Relaxed point defects in La2GaPd (Imma)

Each is one defect in a periodic cell, named by the atoms that it adds and removes. Nearby atoms may have rearranged, and its site needn't be the most stable one. Unless it was free, the lattice is the bulk crystal's, which may come from another functional.

One interstitial H atom (Ga4HLa8Pd4), relaxed in r2SCAN with the lattice free:
17
Lattice="-4.606 -4.1748 0 2.3036 -2.088 -11.1683 -0.0001 0 22.3366" pbc="T T T"
La -2.347 -5.225 -7.134
Pd -0.044 -3.137 -6.619
La -2.46 -3.136 -1.727
Ga -0.044 -1.13 -0.817
Ga -0.044 -3.138 0.773
La -2.347 -5.225 1.519
La -0.044 -3.138 4.033
Pd -2.347 -5.225 4.577
Pd -0.121 -1.046 6.338
La -2.348 -3.205 7.028
H -2.347 -5.225 8.349
La 0.068 -1.051 9.441
Ga -2.348 -3.057 10.351
Ga -2.347 -5.225 11.893
La -0.044 -3.138 12.686
Pd -2.272 -3.141 17.507
La -0.045 -0.982 18.197
